Relaxed structures: P41212 SiO2(100) on Fm-3m CsF(100)

3 cells of SiO2(100) on 6 of CsF(100), with [011] along [011]; the film is strained by +5.0% and −0.7% in the plane and −0.4% along its normal. The learned potential PET-MAD placed the film on the substrate, for up to three pairs of terminations. DFT then relaxed up to 6 Å on each side of the interface, with the rest of the substrate held and the rest of the film rigid, and the same atoms of each slab alone.

The interface (42 Cs, 42 F, 96 O and 48 Si atoms), relaxed in r2SCAN+rVV10:
228
Lattice="8.4155 0 0 0 12.6233 0 0 0 53.76" pbc="T T F"
Cs 4.205 0.002 7.208
Cs 8.413 0.002 7.208
Cs 4.205 4.209 7.208
Cs 8.413 4.209 7.208
Cs 4.205 8.417 7.208
Cs 8.413 8.417 7.208
F 2.099 2.104 7.319
F 6.307 2.104 7.319
F 2.099 6.312 7.319
F 6.307 6.312 7.319
F 2.099 10.52 7.319
F 6.307 10.52 7.319
F 4.207 0.008 10.152
F 8.414 0.008 10.152
Cs 2.111 2.112 10.222
Cs 6.319 2.112 10.222
F 4.207 4.216 10.152
F 8.414 4.216 10.152
Cs 2.111 6.32 10.222
Cs 6.319 6.32 10.222
F 4.207 8.424 10.152
F 8.414 8.424 10.152
Cs 2.111 10.527 10.222
Cs 6.319 10.527 10.222
Cs 0 0 13.21
Cs 4.208 0 13.21
F 2.104 2.104 13.21
F 6.312 2.104 13.21
Cs 0 4.208 13.21
Cs 4.208 4.208 13.21
F 2.104 6.312 13.21
F 6.312 6.312 13.21
Cs 0 8.415 13.21
Cs 4.208 8.415 13.21
F 2.104 10.519 13.21
F 6.312 10.519 13.21
F 0 0 16.186
F 4.208 0 16.186
Cs 2.104 2.104 16.186
Cs 6.312 2.104 16.186
F 0 4.208 16.186
F 4.208 4.208 16.186
Cs 2.104 6.312 16.186
Cs 6.312 6.312 16.186
F 0 8.415 16.186
F 4.208 8.415 16.186
Cs 2.104 10.519 16.186
Cs 6.312 10.519 16.186
Cs 0 0 19.161
Cs 4.208 0 19.161
F 2.104 2.104 19.161
F 6.312 2.104 19.161
Cs 0 4.208 19.161
Cs 4.208 4.208 19.161
F 2.104 6.312 19.161
F 6.312 6.312 19.161
Cs 0 8.415 19.161
Cs 4.208 8.415 19.161
F 2.104 10.519 19.161
F 6.312 10.519 19.161
Cs 2.188 6.47 21.971
F 8.413 8.414 22.017
Cs 6.341 10.496 22.031
Cs 2.075 2.032 22.142
F 4.047 4.247 22.127
F 0.234 4.329 22.072
F 8.3 0.015 22.184
Cs 6.273 2.229 22.167
Cs 6.396 6.233 22.2
F 4.272 12.616 22.173
Cs 2.052 10.559 22.322
F 4.285 8.449 22.45
F 7.537 2.56 24.689
Cs 0.783 4.63 24.974
F 6.91 6.444 24.995
F 1.273 10.675 25.038
Cs 7.596 12.522 25.217
Cs 4.767 8.214 25.295
Cs 0.494 8.192 26.465
Cs 6.025 3.83 26.717
Cs 3.166 12.036 26.691
F 1.183 1.749 27.02
F 3.848 5.952 27.074
F 6.62 10.067 27.061
O 5.479 1.012 27.585
O 2.948 9.337 27.557
O 8.36 5.391 27.703
O 7.926 0.544 28.538
Si 0.692 1.625 28.553
Si 3.49 5.783 28.644
O 2.335 4.686 28.685
Si 6.328 9.993 28.657
Si 6.286 0.464 28.8
O 5.216 8.863 28.837
Si 0.691 4.696 28.879
Si 3.561 8.815 28.893
O 0.286 3.089 29.042
O 5.96 11.481 29.098
O 3.147 7.241 29.197
O 1.972 0.988 29.308
O 4.821 5.165 29.316
O 7.698 9.438 29.304
O 6.121 1.2 30.252
O 3.238 9.628 30.265
O 0.525 5.345 30.369
Si 2.468 0.947 30.856
Si 5.293 5.132 30.874
Si 8.099 9.35 30.883
O 3.707 1.956 31.013
O 6.515 6.158 31.041
O 0.874 10.4 31.114
Si 5.289 2.057 31.317
O 5.717 3.623 31.268
O 0.104 7.835 31.255
O 2.895 12.062 31.253
Si 8.092 6.269 31.358
Si 2.463 10.501 31.351
O 6.839 9.878 31.743
O 1.246 1.499 31.75
O 4.058 5.685 31.753
O 5.543 1.485 32.809
O 2.753 9.932 32.832
O 8.333 5.733 32.863
Si 0.787 1.636 33.289
Si 3.592 5.844 33.289
Si 6.397 10.051 33.289
O 7.952 0.649 33.507
O 2.341 4.857 33.507
O 5.146 9.065 33.507
O 0.363 3.175 33.605
O 3.169 7.383 33.605
O 5.974 11.591 33.605
Si 6.378 0.53 33.803
Si 0.768 4.738 33.803
Si 3.573 8.946 33.803
O 1.991 1.097 34.22
O 4.796 5.304 34.22
O 7.601 9.512 34.22
O 6.102 1.022 35.317
O 0.491 5.229 35.317
O 3.296 9.437 35.317
Si 2.451 0.924 35.756
Si 5.256 5.132 35.756
Si 8.061 9.339 35.756
O 3.699 1.914 35.974
O 6.504 6.122 35.974
O 0.894 10.329 35.974
O 5.681 3.592 36.073
O 0.07 7.8 36.073
O 2.875 12.008 36.073
Si 5.273 2.031 36.271
Si 8.078 6.239 36.271
Si 2.468 10.446 36.271
O 1.246 1.463 36.688
O 4.051 5.671 36.688
O 6.857 9.879 36.688
O 5.548 1.538 37.784
O 8.353 5.745 37.784
O 2.743 9.953 37.784
Si 0.787 1.636 38.224
Si 3.592 5.844 38.224
Si 6.397 10.051 38.224
O 7.952 0.649 38.442
O 2.341 4.857 38.442
O 5.146 9.065 38.442
O 0.363 3.175 38.54
O 3.169 7.383 38.54
O 5.974 11.591 38.54
Si 6.378 0.53 38.739
Si 0.768 4.738 38.739
Si 3.573 8.946 38.739
O 1.991 1.097 39.156
O 4.796 5.304 39.156
O 7.601 9.512 39.156
O 6.102 1.022 40.252
O 0.491 5.229 40.252
O 3.296 9.437 40.252
Si 2.451 0.924 40.692
Si 5.256 5.132 40.692
Si 8.061 9.339 40.692
O 3.699 1.914 40.909
O 6.504 6.122 40.909
O 0.894 10.329 40.909
O 5.681 3.592 41.009
O 0.07 7.8 41.009
O 2.875 12.008 41.009
Si 5.273 2.031 41.206
Si 8.078 6.239 41.206
Si 2.468 10.446 41.206
O 1.246 1.463 41.623
O 4.051 5.671 41.623
O 6.857 9.879 41.623
O 5.579 1.604 42.74
O 8.384 5.812 42.74
O 2.774 10.02 42.74
Si 0.827 1.694 43.165
Si 3.632 5.902 43.165
Si 6.437 10.11 43.165
O 0.356 3.236 43.335
O 3.161 7.444 43.335
O 5.966 11.652 43.335
O 7.982 0.725 43.476
O 2.372 4.933 43.476
O 5.177 9.14 43.476
Si 6.404 0.538 43.642
Si 0.794 4.746 43.642
Si 3.599 8.954 43.642
O 2.085 1.327 44.1
O 4.89 5.535 44.1
O 7.695 9.742 44.1
O 5.898 0.916 45.163
O 0.287 5.123 45.163
O 3.092 9.331 45.163
Si 4.93 2.065 45.639
O 5.47 3.525 45.627
Si 7.736 6.272 45.639
O 8.275 7.732 45.627
Si 2.125 10.48 45.639
O 2.664 11.94 45.627
Si 2.091 0.933 45.716
Si 4.896 5.141 45.716
Si 7.702 9.349 45.716
O 3.53 1.685 46.206
O 6.335 5.893 46.206
O 0.724 10.101 46.206
O 0.82 1.156 46.519
O 3.625 5.364 46.519
O 6.43 9.572 46.519

The strained slab of P41212 SiO2(100) alone (96 O and 48 Si atoms), relaxed in r2SCAN+rVV10:
144
Lattice="8.4155 0 0 0 12.6233 0 0 0 32" pbc="T T F"
O 4.974 1.043 6.803
O 7.771 5.254 6.805
O 2.181 9.515 6.797
O 7.745 1.427 6.99
O 2.128 5.636 6.992
O 4.949 9.843 6.993
Si 6.276 0.774 7.54
Si 0.659 4.98 7.541
Si 3.472 9.204 7.537
Si 0.698 1.882 7.562
O 1.162 3.36 7.627
Si 3.497 6.096 7.562
O 3.953 7.576 7.618
Si 6.316 10.3 7.566
O 6.78 11.777 7.634
O 1.73 0.833 8.129
O 4.534 5.052 8.128
O 7.347 9.248 8.131
O 6.358 1.203 9.146
O 0.743 5.404 9.147
O 3.554 9.615 9.147
Si 2.455 0.857 9.61
Si 5.258 5.067 9.609
Si 8.067 9.271 9.613
O 3.757 1.782 9.653
O 6.56 5.993 9.655
O 0.954 10.196 9.655
O 5.618 3.573 10.048
Si 5.303 1.984 10.076
Si 8.107 6.189 10.077
O 0.012 7.777 10.053
Si 2.5 10.399 10.077
O 2.815 11.987 10.051
O 1.296 1.536 10.523
O 4.099 5.745 10.522
O 6.907 9.95 10.523
O 5.5 1.467 11.597
O 8.302 5.673 11.599
O 2.694 9.882 11.598
Si 0.796 1.644 12.057
Si 3.602 5.851 12.057
Si 6.407 10.059 12.057
O 7.961 0.657 12.275
O 2.35 4.865 12.275
O 5.156 9.073 12.275
O 0.373 3.183 12.373
O 3.178 7.391 12.373
O 5.983 11.599 12.373
Si 6.387 0.538 12.571
Si 0.777 4.746 12.571
Si 3.582 8.953 12.571
O 2 1.104 12.988
O 4.805 5.312 12.988
O 7.61 9.52 12.988
O 6.111 1.029 14.085
O 0.501 5.237 14.085
O 3.306 9.445 14.085
Si 2.46 0.932 14.524
Si 5.265 5.139 14.524
Si 8.07 9.347 14.524
O 3.708 1.922 14.742
O 6.514 6.13 14.742
O 0.903 10.337 14.742
O 5.69 3.6 14.841
O 0.08 7.808 14.841
O 2.885 12.016 14.841
Si 5.282 2.039 15.039
Si 8.087 6.247 15.039
Si 2.477 10.454 15.039
O 1.256 1.471 15.455
O 4.061 5.679 15.455
O 6.866 9.887 15.455
O 5.557 1.545 16.552
O 8.363 5.753 16.552
O 2.752 9.961 16.552
Si 0.796 1.644 16.992
Si 3.602 5.851 16.992
Si 6.407 10.059 16.992
O 7.961 0.657 17.21
O 2.35 4.865 17.21
O 5.156 9.073 17.21
O 0.373 3.183 17.308
O 3.178 7.391 17.308
O 5.983 11.599 17.308
Si 6.387 0.538 17.506
Si 0.777 4.746 17.506
Si 3.582 8.953 17.506
O 2 1.104 17.924
O 4.805 5.312 17.924
O 7.61 9.52 17.924
O 6.111 1.029 19.02
O 0.501 5.237 19.02
O 3.306 9.445 19.02
Si 2.46 0.932 19.459
Si 5.265 5.139 19.459
Si 8.07 9.347 19.459
O 3.708 1.922 19.677
O 6.514 6.13 19.677
O 0.903 10.337 19.677
O 5.69 3.6 19.776
O 0.08 7.808 19.776
O 2.885 12.016 19.776
Si 5.282 2.039 19.974
Si 8.087 6.247 19.974
Si 2.477 10.454 19.974
O 1.256 1.471 20.391
O 4.061 5.679 20.391
O 6.866 9.887 20.391
O 5.588 1.612 21.508
O 8.393 5.82 21.508
O 2.783 10.027 21.508
Si 0.836 1.702 21.933
Si 3.641 5.91 21.933
Si 6.446 10.117 21.933
O 0.365 3.244 22.102
O 3.17 7.452 22.102
O 5.975 11.66 22.102
O 7.992 0.733 22.244
O 2.381 4.941 22.244
O 5.186 9.148 22.244
Si 6.414 0.546 22.409
Si 0.803 4.754 22.409
Si 3.609 8.961 22.409
O 2.094 1.335 22.868
O 4.899 5.542 22.868
O 7.704 9.75 22.868
O 5.907 0.924 23.931
O 0.296 5.131 23.931
O 3.102 9.339 23.931
Si 4.94 2.072 24.407
O 5.479 3.532 24.395
Si 7.745 6.28 24.407
O 8.284 7.74 24.395
Si 2.135 10.488 24.407
O 2.674 11.948 24.395
Si 2.101 0.941 24.484
Si 4.906 5.149 24.484
Si 7.711 9.356 24.484
O 3.539 1.693 24.974
O 6.344 5.901 24.974
O 0.734 10.109 24.974
O 0.829 1.164 25.287
O 3.634 5.372 25.287
O 6.439 9.579 25.287
